Relaxed structures: arsenene on In2Se3-tet

In the stack, the two sheets are strained by up to about 3% to share a cell.

The stack (As8In6Se9), relaxed in r2SCAN+rVV10:
23
Lattice="7.057 0 0 3.5285 6.1115 0 0 0 25.7359" pbc="T T F"
Se 0 0 7.017
Se 3.529 2.037 7.015
Se 7.057 4.074 7.015
In 4.703 0 8.312
In 1.177 2.038 8.312
In 4.706 4.074 8.312
Se 5.881 2.038 9.991
Se 9.409 4.075 9.991
Se 5.881 6.11 9.99
In 5.883 2.038 12.51
In 9.407 4.075 12.509
In 5.881 6.11 12.508
Se 0.002 0 13.735
Se 3.526 2.035 13.723
Se 7.057 4.075 13.738
As 3.842 2.21 17.368
As 7.367 2.205 17.35
As 5.6 5.265 17.351
As 9.13 5.262 17.352
As 0.308 0.169 18.737
As 3.838 0.166 18.741
As 2.07 3.227 18.741
As 5.609 3.23 18.742
